Relaxed structures: amorphous SiO2/HfO2 with an oxide layer of 75% Gd and 25% Ti

Each slab has the added oxide between SiO2 below and HfO2 above. Learned potentials melted, quenched and relaxed it. DFT then relaxed only its middle, for up to 12 steps.

A slab (Gd6Hf24O109Si24Ti2), relaxed in r2SCAN:
165
Lattice="10.5 0 0 0 10.5 0 0 0 29" pbc="T T F"
O 3.967 4.629 5.076
O 3.258 1.998 5.312
O 1.226 3.705 5.368
O 4.621 7.228 5.409
Si 2.859 3.557 5.671
O 6.643 5.344 5.739
Si 5.016 5.669 5.823
O 9.648 1.973 6.14
O 9.304 4.615 6.119
O 6.356 9.007 6.074
O 3.869 9.921 6.128
O 8.404 7.239 6.177
Si 4.815 8.59 6.343
O 8.76 9.915 6.301
Si 10.417 3.417 6.35
Si 8.084 5.656 6.504
Si 3.644 0.997 6.558
Si 7.81 8.662 6.706
Si 8.967 0.831 7.089
O 5.014 1.647 7.147
O 2.965 3.715 7.283
O 4.716 5.544 7.401
O 7.546 1.38 7.647
O 2.458 1.23 7.7
O 0.539 3.223 7.869
O 4.599 8.04 7.873
O 8.011 5.58 8.133
O 2.336 6.853 8.057
Si 2.073 2.758 8.235
Si 6.07 1.26 8.294
Si 3.93 6.607 8.299
O 7.625 8.585 8.339
O 9.85 0.458 8.383
O 5.637 10.237 8.662
O 10.43 6.488 8.857
O 0.984 8.976 8.948
Si 1.22 7.384 9.089
Si 9.047 5.801 9.381
Si 6.609 9.207 9.465
O 5.899 2.185 9.583
Si 0.227 10.263 9.565
O 2.177 3.069 9.791
O 4.026 6.181 9.86
O 9.552 4.391 9.997
O 1.354 0.699 10.258
O 5.98 8.107 10.388
O 7.452 10.291 10.389
O 8.511 6.619 10.653
O 1.677 7.092 10.687
O 9.886 9.708 10.887
Si 1.468 2.16 10.954
Si 6.14 2.643 11.101
O 7.683 3.139 11.188
Si 3.121 6.426 11.181
Si 9.232 3.573 11.347
O 4.925 3.715 11.319
O 10.442 2.487 11.387
Si 8.434 10.03 11.627
O 2.8 5.043 11.948
Gd 6.678 6.849 11.975
O 2.547 2.398 12.135
O 3.935 7.437 12.131
O 5.963 1.571 12.303
Si 3.605 3.651 12.302
Gd 10.057 7.441 12.338
O 8.15 8.683 12.463
O 8.392 0.725 12.713
O 9.363 4.412 12.736
O 6.768 4.819 13.427
Si 7.021 1.236 13.519
O 8.529 6.599 13.686
Si 4.26 7.967 13.677
O 4.149 3.557 13.788
O 5.831 7.778 13.787
O 0.456 8.562 13.847
Si 8.324 4.989 13.899
O 3.641 9.413 14.089
O 6.405 0.112 14.482
O 7.443 2.475 14.453
O 3.291 7.017 14.576
Ti 5.607 3.912 14.838
Hf 1.958 8.562 15.088
Gd 7.552 8.64 15.053
O 8.65 4.549 15.415
O 5.078 5.381 15.675
O 2.177 4.619 15.857
Gd 4.529 0.309 16.032
O 5.287 2.635 16.092
Ti 3.291 5.854 16.292
Gd 8.493 1.668 16.471
O 8.724 7.36 16.5
O 5.676 8.97 16.455
O 2.421 9.867 16.496
O 8.552 10.016 16.533
O 1.816 7.291 16.562
Hf 8.585 5.499 17.192
O 10.379 2.113 17.712
O 10.498 5.306 17.667
Gd 1.578 3.663 17.797
O 6.952 4.374 17.839
O 6.861 1.648 17.889
O 3.656 1.827 17.868
O 3.725 4.587 17.896
O 3.754 7.103 17.997
Hf 5.327 3.191 18.174
O 7.063 6.972 18.157
Hf 2.094 8.592 18.242
Hf 8.684 8.634 18.229
Hf 5.445 8.295 18.312
O 0.124 8.059 18.386
O 4 9.645 18.763
O 6.846 9.49 19.065
O 9.125 10.392 19.146
O 1.572 10.341 19.202
O 8.827 5.168 19.416
Hf 0.049 1.211 19.514
Hf 0.08 6.286 19.53
Hf 7.294 0.844 19.646
Hf 3.357 0.882 19.564
O 1.732 5.002 19.603
Hf 3.574 5.826 19.629
Hf 6.942 5.714 19.725
O 5.267 4.576 19.845
O 5.331 1.866 19.953
O 1.833 2.243 20.009
O 2.027 7.467 20.012
O 8.795 2.166 20.13
O 5.316 7.201 20.099
O 8.841 7.574 20.085
O 0.086 0.98 21.701
O 3.591 0.98 21.705
O 7.088 0.982 21.704
O 0.089 6.229 21.701
O 3.591 6.23 21.704
O 7.084 6.231 21.706
O 0.09 3.505 21.896
O 3.592 3.507 21.896
O 7.085 3.508 21.898
O 0.089 8.757 21.896
O 3.591 8.757 21.897
O 7.087 8.759 21.895
Hf 1.841 2.392 22.184
Hf 5.338 2.39 22.188
Hf 8.838 2.392 22.185
Hf 1.839 7.643 22.182
Hf 5.339 7.64 22.186
Hf 8.838 7.643 22.185
Hf 0.09 4.977 23.284
Hf 3.591 4.977 23.287
Hf 7.088 4.976 23.289
Hf 0.09 10.23 23.285
Hf 3.591 10.226 23.288
Hf 7.09 10.228 23.288
O 1.835 1.023 23.658
O 5.343 1.021 23.664
O 8.841 1.021 23.66
O 1.842 3.829 23.711
O 5.337 3.827 23.719
O 8.838 3.827 23.711
O 1.836 6.271 23.654
O 5.339 6.27 23.662
O 8.841 6.268 23.655
O 1.842 9.081 23.709
O 5.34 9.078 23.715
O 8.838 9.079 23.711

A slab (Gd6Hf24O109Si24Ti2), relaxed in r2SCAN:
165
Lattice="10.5 0 0 0 10.5 0 0 0 29" pbc="T T F"
O 2.502 4.258 5.001
O 5.231 5.897 5.223
O 10.445 3.09 5.42
Si 3.899 4.96 5.651
O 7.493 2.953 5.845
O 7.966 6.501 5.88
Si 1.437 3.488 6.014
O 4.702 3.563 5.978
Si 9.06 3.06 6.36
Si 6.396 6.218 6.367
O 0.376 6.528 6.393
O 3.147 6.063 6.623
O 2.119 2.193 6.678
Si 6.14 3.351 6.727
Si 9.309 6.097 6.763
O 9.16 4.525 7.004
O 5.918 7.503 7.223
O 6.425 4.864 7.304
Si 1.668 5.991 7.314
O 9.197 1.808 7.393
O 1.319 4.409 7.374
O 5.834 2.175 7.797
O 3.481 0.656 8.043
O 5.696 10.062 7.962
Si 2.323 1.757 8.231
O 9.209 6.753 8.211
Si 6.169 8.598 8.383
Si 5.029 0.92 8.461
O 7.749 8.847 8.574
O 0.892 1.212 8.752
O 1.892 6.64 8.793
Si 9.854 1.72 8.876
O 2.995 2.863 9.209
Si 8.893 7.913 9.284
O 9.882 3.148 9.621
O 10.209 8.808 9.611
O 5.432 8.026 9.685
O 9.123 0.657 9.814
O 5.276 4.111 9.854
O 4.973 1.397 10.04
O 7.877 4.77 10.053
Si 4.29 2.889 10.195
Si 1.414 6.114 10.312
O 10.382 5.573 10.403
Si 9.355 4.33 10.578
Si 10.086 10.098 10.613
Si 6.465 4.64 10.826
O 2.297 4.832 10.766
O 8.421 7.464 10.808
O 0.956 0.192 11.109
Si 5.535 7.614 11.239
O 6.017 6.071 11.429
O 1.634 7.201 11.523
O 3.772 3.034 11.733
O 4.094 7.781 11.883
O 9.098 9.722 11.893
O 6.637 3.477 11.955
O 6.524 8.664 11.976
O 9.166 3.81 12.128
Si 8.12 8.408 12.133
Si 2.66 4.212 12.245
Gd 2.26 1.203 12.438
Si 2.837 7.138 12.654
O 1.641 3.22 12.964
Si 7.885 3.228 12.993
O 3.107 5.561 13.044
O 8.097 1.775 13.663
O 8.391 8.186 13.701
O 0.951 10.228 13.692
O 2.704 7.955 14.039
O 3.571 0.361 14.07
Gd 9.371 10.448 14.243
O 7.456 4.153 14.292
O 4.713 3.677 14.52
Ti 2.279 9.819 14.813
Si 5.969 4.557 14.978
O 5.898 6.171 15.085
O 9.96 1.725 15.729
Gd 3.917 2.031 15.849
O 9.955 6.696 15.778
Gd 7.809 7.577 15.843
O 1.891 0.849 15.888
Gd 4.16 7.284 16.046
O 5.862 8.746 16.135
O 5.892 1.039 16.233
Gd 7.723 2.218 16.169
O 9.131 9.469 16.192
O 2.333 5.905 16.418
O 2.193 8.698 16.408
O 6.292 3.985 16.477
Si 0.764 1.85 16.724
Ti 0.891 7.031 16.652
O 1.987 3.04 16.823
Hf 5.854 10.086 17.623
O 3.904 0.533 17.844
O 0.654 0.527 17.945
O 7.757 0.59 17.907
O 4.408 5.811 17.913
O 10.425 2.851 17.978
O 4.244 3.269 18.111
Hf 2.592 4.637 18.076
O 0.523 5.611 18.119
O 7.739 5.773 18.055
O 7.625 8.505 18.111
O 0.511 8.289 18.157
O 4.14 8.514 18.152
O 7.713 3.196 18.301
Hf 9.291 9.736 18.26
Hf 2.401 9.698 18.37
Hf 5.976 4.496 18.458
Hf 9.323 4.545 18.637
O 5.806 0.744 19.54
Hf 4.064 1.853 19.586
O 2.481 6.047 19.625
Hf 7.573 1.742 19.699
Hf 0.573 1.855 19.69
Hf 4.281 7.174 19.664
Hf 7.602 7.217 19.681
O 2.342 0.717 19.824
O 9.362 0.697 19.822
Hf 0.639 7.037 19.759
O 2.246 3.29 19.888
O 5.94 5.954 19.889
O 9.375 5.987 20.033
O 5.871 3.229 20.115
O 2.32 8.536 20.074
O 9.36 8.524 20.071
O 9.431 3.281 20.207
O 5.9 8.44 20.169
O 0.613 2.12 21.763
O 4.11 2.12 21.763
O 7.612 2.123 21.762
O 0.614 7.371 21.765
O 4.112 7.371 21.766
O 7.615 7.372 21.765
O 0.619 4.648 21.96
O 4.117 4.647 21.959
O 7.618 4.649 21.957
O 0.617 9.896 21.959
O 4.116 9.896 21.959
O 7.617 9.898 21.956
Hf 2.367 3.532 22.249
Hf 5.867 3.533 22.247
Hf 9.367 3.534 22.247
Hf 5.866 8.784 22.248
Hf 9.366 8.784 22.249
Hf 2.366 8.783 22.251
Hf 0.617 0.869 23.347
Hf 4.117 0.869 23.348
Hf 7.618 0.87 23.346
Hf 0.619 6.119 23.349
Hf 4.119 6.117 23.349
Hf 7.619 6.118 23.349
O 2.363 2.162 23.722
O 5.864 2.163 23.718
O 9.364 2.163 23.718
O 2.364 7.412 23.724
O 5.865 7.413 23.721
O 9.367 7.413 23.723
O 2.37 4.97 23.774
O 5.87 4.972 23.773
O 9.368 4.972 23.773
O 2.368 10.221 23.773
O 5.869 10.222 23.772
O 9.367 10.222 23.773

A slab (Gd6Hf24O109Si24Ti2), relaxed in r2SCAN:
165
Lattice="10.5 0 0 0 10.5 0 0 0 29" pbc="T T F"
O 4.016 4.548 5.234
O 9.2 5.596 5.306
O 5.059 8.904 5.315
O 6.581 5.103 5.44
O 1.372 5.433 5.353
O 3.246 7.139 5.413
O 7.426 7.683 5.479
O 5.934 2.507 5.598
O 7.062 10.428 5.552
O 8.515 2.015 5.701
O 2.529 9.743 5.692
Si 2.9 5.617 5.821
O 0.161 3.307 5.874
Si 5.436 4.038 5.905
Si 7.759 6.128 5.888
O 0.315 0.647 6.004
Si 0.003 4.905 6.027
Si 3.629 8.592 5.985
Si 6.535 8.962 5.981
Si 7.073 1.446 6.131
Si 9.963 1.967 6.404
Si 1.467 10.311 6.777
O 2.956 5.472 7.447
O 5.168 4.098 7.521
O 7.894 6.068 7.499
O 0.84 8.974 7.495
O 10.377 5.223 7.626
O 3.792 8.636 7.621
O 6.391 8.9 7.62
O 7.075 1.338 7.75
O 2.117 0.875 7.851
O 9.82 1.981 8.024
O 5.305 6.587 7.98
Si 4.356 5.309 8.245
O 4.625 1.343 8.329
Si 5.158 8.145 8.362
Si 9.157 5.873 8.479
O 9.598 7.412 8.877
Si 10.45 8.79 8.873
Si 3.135 1.252 9.02
Si 6.147 1.555 9.053
O 9.586 10.153 9.151
Si 9.103 1.197 9.316
O 8.943 4.856 9.722
O 2.668 2.555 9.78
O 4.21 5.213 9.844
O 7.529 1.037 9.923
O 5.117 8.422 9.951
O 3.081 10.428 9.975
O 5.786 2.708 10.149
O 0.975 8.718 10.113
O 9.733 2.239 10.452
Si 9.291 3.785 10.92
Si 2.009 9.661 10.905
Si 4.213 5.266 11.458
Si 4.524 8.303 11.454
Si 6.354 3.027 11.638
O 2.935 8.536 11.644
Gd 1.803 2.633 11.728
O 7.861 3.611 11.686
O 0.059 4.168 11.832
O 1.274 0.199 11.912
O 2.775 4.851 12.023
O 4.735 6.757 11.978
O 5.373 4.29 12.103
O 3.764 1.324 12.271
O 9.509 6.707 12.41
O 5.258 9.271 12.528
O 6.213 2.019 12.902
Gd 0.974 5.924 13.052
Ti 4.945 0.572 13.267
Si 8.602 7.033 13.67
O 7.334 6.045 13.933
O 7.959 8.529 13.886
O 1.489 2.267 14.017
O 1.365 8.107 13.977
Gd 1.512 0.043 14.091
Gd 5.735 7.748 14.428
Gd 6.114 4.301 14.458
O 3.633 0.279 14.605
O 1.666 4.804 14.867
O 9.716 6.882 14.938
O 6.174 10.222 15.086
O 4.783 5.818 15.154
Si 0.304 8.067 15.194
Si 1.759 3.245 15.33
O 10.13 9.571 15.291
O 7.129 2.984 15.744
Hf 7.997 9.621 15.732
O 4.116 8.379 15.815
O 3.179 2.793 16.037
O 7.1 7.949 16.307
O 0.559 2.801 16.391
Hf 4.35 10.231 16.437
Gd 3.286 6.52 16.629
O 1.102 7.722 16.556
O 8.11 0.569 17.169
O 5.194 1.39 17.486
Hf 7.079 2.372 17.53
O 2.655 10.348 17.564
O 2.523 4.67 17.736
Hf 3.711 2.902 18.003
O 5.551 3.86 17.957
O 8.952 8.721 17.989
O 5.5 9.441 17.956
O 8.859 3.44 18.071
Ti 0.163 2.643 18.156
Hf 6.733 7.888 18.249
O 5.081 6.683 18.277
Hf 0.405 7.951 18.432
O 1.896 2.305 18.721
O 10.352 0.991 18.811
O 2.21 7.118 18.876
O 10.331 6.202 19.004
O 7.453 6.24 19.143
Hf 8.71 10.396 19.196
Hf 2.189 0.335 19.443
O 7.184 1.2 19.43
Hf 5.377 0.204 19.521
Hf 8.867 4.865 19.493
Hf 5.598 5.154 19.451
Hf 1.853 5.297 19.456
O 3.896 1.533 19.654
O 0.235 3.903 19.866
O 3.725 4.308 19.907
O 7.141 9.122 19.921
O 0.38 9.303 19.887
O 7.155 3.923 20.033
O 3.687 9.518 20.015
O 1.967 5.22 21.575
O 5.469 5.222 21.575
O 8.967 5.22 21.574
O 1.966 10.473 21.587
O 5.469 10.472 21.584
O 8.966 10.472 21.59
O 1.968 2.692 21.774
O 5.465 2.693 21.775
O 8.966 2.693 21.776
O 1.967 7.947 21.779
O 5.466 7.945 21.778
O 8.967 7.945 21.779
Hf 0.217 3.807 22.056
Hf 3.716 3.806 22.058
Hf 7.215 3.808 22.057
Hf 0.217 9.06 22.071
Hf 3.718 9.058 22.069
Hf 7.217 9.059 22.07
Hf 1.967 1.223 23.169
Hf 5.466 1.221 23.168
Hf 8.965 1.225 23.17
Hf 1.966 6.468 23.161
Hf 5.466 6.468 23.161
Hf 8.966 6.467 23.161
O 0.216 5.172 23.531
O 3.718 5.172 23.532
O 7.219 5.173 23.531
O 0.218 10.427 23.546
O 3.721 10.424 23.543
O 7.215 10.426 23.546
O 0.217 2.369 23.586
O 3.715 2.366 23.589
O 7.214 2.368 23.587
O 0.217 7.613 23.59
O 3.715 7.612 23.591
O 7.214 7.613 23.59

A slab (Gd6Hf24O109Si24Ti2), relaxed in r2SCAN:
165
Lattice="10.5 0 0 0 10.5 0 0 0 29" pbc="T T F"
O 6.726 3.791 5.031
O 4.233 2.712 5.101
O 1.91 1.123 5.49
O 9.252 4.657 5.527
Si 5.255 3.833 5.716
O 4.84 5.424 5.695
O 0.233 6.815 5.844
O 0.331 9.541 5.866
Si 3.357 1.663 6.017
Si 7.985 3.82 6.059
O 4.16 0.255 6.245
O 8.543 8.26 6.319
O 8.288 2.269 6.377
Si 10.364 5.351 6.482
Si 10.164 8.204 6.479
Si 1.011 0.326 6.592
O 1.026 4.237 6.625
O 6.202 9.382 6.719
O 4.175 7.852 6.851
Si 4.406 6.244 7.06
Si 4.647 9.438 7.098
O 10.489 1.35 7.297
O 2.946 2.609 7.298
O 5.408 3.419 7.313
O 7.623 4.59 7.449
Si 7.622 9.087 7.372
O 3.037 5.492 7.451
Si 8.918 1.454 7.615
Si 2.288 4.052 7.626
O 8.337 10.475 7.709
O 1.908 10.267 7.816
O 9.9 5.67 8.014
O 10.433 8.205 8.093
Si 6.268 4.406 8.302
O 5.475 5.844 8.269
O 4.267 9.809 8.639
O 7.386 8.302 8.758
O 8.599 2.178 9.013
Si 10.288 6.881 9.02
O 1.929 3.843 9.204
Si 2.856 10.479 9.153
O 3.094 1.495 9.729
O 6.526 3.704 9.71
O 1.135 6.563 9.865
Si 7.637 2.605 10.24
O 9.193 7.126 10.177
Si 7.754 7.861 10.246
Si 2.47 2.865 10.377
O 2.2 9.69 10.415
O 6.89 1.234 10.685
O 6.801 6.85 11.04
O 7.829 9.25 11.042
O 3.493 3.737 11.313
O 1.267 2.442 11.376
O 8.476 3.208 11.423
Si 1.318 6.56 11.471
Si 6.868 10.418 11.599
O 2.896 6.304 11.822
O 5.3 10.103 11.861
O 0.894 8.094 12.019
Si 1.749 9.501 11.957
Si 3.746 4.957 12.352
O 5.32 5.294 12.406
O 0.314 5.675 12.359
O 0.801 0.186 12.567
Si 6.504 6.395 12.596
Si 1.396 1.728 12.855
O 2.992 9.238 12.954
O 7.637 0.084 13.051
Gd 9.336 4.008 13.121
O 2.938 1.431 13.233
Ti 4.337 0.216 13.341
O 7.792 5.791 13.366
O 5.951 7.678 13.468
O 5.567 1.542 13.758
O 0.626 2.717 13.862
O 3.285 4.913 13.898
Gd 10.086 7.335 13.984
Si 7.07 1.123 14.138
Gd 3.728 7.537 14.289
O 8.048 2.385 14.381
O 4.82 9.624 14.805
O 9.935 5.436 14.903
O 1.609 7.055 14.902
Gd 1.517 4.915 15.21
O 8.343 7.731 15.318
Hf 6.6 8.678 15.444
O 7.104 0.391 15.625
Gd 7.735 5.519 15.82
O 5.369 7.157 15.942
O 6.328 3.693 16.11
Ti 7.641 2.423 16.333
O 8.961 3.67 16.403
O 6.435 8.867 17.523
O 3.779 2.205 17.636
O 1.053 5.244 17.635
O 3.827 5.413 17.648
O 8.898 1.664 17.746
O 3.782 8.811 17.714
Gd 4.913 0.255 17.772
O 6.404 2.019 17.844
O 9.041 5.735 17.797
O 0.908 1.976 17.859
O 6.415 5.559 17.852
O 1.011 9.005 17.876
O 9.062 9.012 17.852
Hf 5.061 3.754 18.027
Hf 4.957 7.169 18.016
Hf 10.183 3.657 18.082
Hf 10.241 0.172 18.306
Hf 10.174 7.346 18.258
Hf 2.43 2.028 19.261
Hf 2.41 5.4 19.273
Hf 2.469 8.948 19.28
Hf 7.574 8.997 19.314
O 3.434 0.256 19.396
Hf 7.63 1.868 19.422
O 8.733 3.7 19.439
Hf 7.669 5.529 19.387
O 3.49 7.13 19.525
O 3.544 3.75 19.562
O 6.275 0.172 19.71
O 8.815 0.177 19.735
O 0.979 7.133 19.737
O 6.227 7.299 19.729
O 8.777 7.303 19.695
O 1.001 0.242 19.824
O 6.231 3.745 19.752
O 0.972 3.759 19.766
O 2.132 1.98 21.434
O 7.382 1.983 21.433
O 2.129 5.47 21.435
O 7.381 5.473 21.435
O 2.128 8.971 21.431
O 7.378 8.976 21.43
O 4.854 1.973 21.634
O 10.103 1.974 21.628
O 4.852 5.471 21.635
O 10.102 5.473 21.631
O 4.849 8.969 21.628
O 10.101 8.974 21.622
Hf 0.716 0.224 21.914
Hf 5.963 0.221 21.916
Hf 0.718 3.724 21.918
Hf 5.969 3.723 21.922
Hf 0.715 7.223 21.915
Hf 5.964 7.221 21.918
Hf 3.38 1.97 23.021
Hf 8.63 1.972 23.018
Hf 3.378 5.468 23.023
Hf 8.63 5.473 23.02
Hf 3.377 8.967 23.019
Hf 8.629 8.973 23.014
O 2.082 0.224 23.388
O 4.522 0.215 23.441
O 7.333 0.227 23.387
O 9.774 0.221 23.439
O 2.085 3.723 23.396
O 4.528 3.719 23.447
O 7.336 3.726 23.397
O 9.777 3.721 23.441
O 2.081 7.22 23.39
O 4.523 7.22 23.445
O 7.333 7.227 23.389
O 9.774 7.226 23.44

A slab (Gd6Hf24O109Si24Ti2), relaxed in r2SCAN:
165
Lattice="10.5 0 0 0 10.5 0 0 0 30" pbc="T T F"
O 2.177 1.953 5.3
O 4.917 3.121 5.562
O 10.025 1.533 5.718
O 7.594 2.522 5.814
O 1.139 9.95 5.82
O 7.888 10.375 5.947
Si 1.027 1.058 6.078
Si 3.613 2.255 6.073
O 4.228 0.771 6.247
O 7.317 7.693 6.344
Si 8.544 1.323 6.363
Si 6.32 3.353 6.399
O 6.665 4.953 6.406
O 0.892 7.412 6.559
O 9.104 5.886 6.68
O 3.289 8.769 6.698
O 0.946 4.78 6.901
Si 1.653 8.799 6.867
Si 7.343 9.203 6.947
Si 7.544 6.204 6.987
Si 0.102 6.146 7.208
Si 4.272 9.977 7.216
O 5.803 9.532 7.339
O 3.107 3.1 7.373
O 1.308 1.248 7.684
O 6.145 2.661 7.877
Si 2.081 4.221 7.908
O 8.712 1.345 8.007
O 8.376 9.32 8.227
O 3.034 5.487 8.264
O 1.35 9.315 8.409
O 3.615 0.023 8.601
O 7.179 6.339 8.565
Si 2.012 0.276 8.795
O 10.498 6.438 8.788
Si 8.544 0.18 9.131
Si 5.841 2.101 9.357
O 1.706 3.562 9.363
O 4.279 2.099 9.629
O 6.774 0.583 9.663
Si 3.46 5.767 9.809
O 4.776 6.714 9.811
Si 6.394 6.822 9.919
O 2.034 1.16 10.152
Si 2.914 2.803 10.252
O 6.704 8.374 10.341
O 9.389 0.313 10.417
O 6.366 3.134 10.422
Si 0.539 6.498 10.357
O 2.162 6.514 10.428
O 3.769 4.373 10.591
O 6.908 5.722 10.995
Si 6.317 9.872 10.956
O 4.778 10.128 11.132
O 10.445 5.23 11.215
O 0.05 7.799 11.168
Si 6.854 4.187 11.498
O 8.374 3.618 11.586
O 2.91 2.581 11.897
O 1.033 10.098 12.047
Gd 3.046 0.367 12.243
O 7.311 10.171 12.204
Si 9.617 4.379 12.279
Si 0.616 8.579 12.517
Gd 9.696 0.733 12.557
O 5.989 4.088 12.891
O 10.378 3.127 13.027
Ti 3.996 3.72 13.029
O 1.886 7.902 13.199
O 3.307 5.231 13.379
O 6.33 6.933 13.443
O 9.748 8.989 13.351
O 8.889 5.099 13.574
O 4.147 9.689 13.73
Gd 7.615 8.678 13.905
Gd 3.889 7.331 14.013
O 3.556 2.489 14.372
Hf 6.97 5.505 14.646
O 1.068 0.757 14.753
O 9.08 1.457 14.845
Hf 9.661 3.519 14.935
O 5.978 0.818 15.037
Si 4.858 10.153 15.096
O 5.662 8.758 15.424
O 5.175 5.615 15.514
O 7.798 3.655 15.556
O 0.073 5.247 15.633
O 7.812 6.985 15.752
O 8.239 9.764 15.846
Hf 2.449 1.731 15.884
Ti 10.271 0.145 16.02
O 3.186 7.585 16.125
O 3.63 10.451 16.134
O 0.354 8.911 16.21
Hf 7.479 1.298 16.278
O 0.821 3.019 16.27
Si 0.973 4.568 16.881
O 2.521 4.956 16.857
Hf 4.172 5.989 17.114
Gd 9.862 6.917 17.139
Hf 6.857 8.538 17.067
Hf 2.22 9.017 17.13
O 1.428 0.486 17.309
O 9.303 1.111 17.448
O 3.587 2.334 17.522
O 6.339 2.326 17.707
O 6.657 10.402 17.714
O 5.25 7.542 18.047
O 0.124 5.069 18.123
Si 4.933 2.975 18.212
O 1.213 7.675 18.23
O 4.926 4.568 18.28
O 8.217 7.849 18.329
O 3.192 9.288 19.042
Gd 2.719 1.058 19.37
Hf 9.942 1.211 19.475
Hf 6.756 0.969 19.564
O 4.841 2.252 19.71
O 1.044 2.44 19.709
O 8.223 2.37 19.771
O 0.761 10.152 19.873
O 8.467 10.293 19.897
Hf 4.749 8.054 20.012
Hf 1.238 8.226 20.125
Hf 8.022 8.357 20.245
O 6.062 9.541 20.172
O 6.455 6.938 20.427
O 2.967 6.998 20.408
O 9.908 7.343 20.396
O 2.954 4.199 21.291
O 6.435 4.176 21.343
O 9.934 4.265 21.309
O 6.462 1.602 21.525
O 2.95 1.654 21.516
O 9.93 1.697 21.554
Hf 1.171 3.222 21.684
Hf 8.207 3.223 21.725
Hf 4.683 3.226 21.756
O 1.176 7.662 22.127
O 4.678 7.661 22.122
O 8.19 7.658 22.126
Hf 2.948 6.128 22.324
Hf 6.453 6.125 22.324
Hf 9.948 6.124 22.326
O 1.197 5.139 22.823
O 4.698 5.141 22.821
O 8.197 5.135 22.831
O 1.181 10.232 22.804
O 4.686 10.234 22.792
O 8.181 10.228 22.807
Hf 2.928 0.833 23.341
Hf 6.429 0.833 23.353
Hf 9.927 0.831 23.351
O 1.187 2.169 23.506
O 4.685 2.169 23.508
O 8.188 2.165 23.524
Hf 1.184 8.564 23.933
Hf 4.685 8.569 23.928
Hf 8.187 8.561 23.934
O 2.937 7.314 24.065
O 6.438 7.316 24.062
O 9.938 7.31 24.071
O 2.94 9.755 24.644
O 6.427 9.754 24.653
O 9.933 9.751 24.653
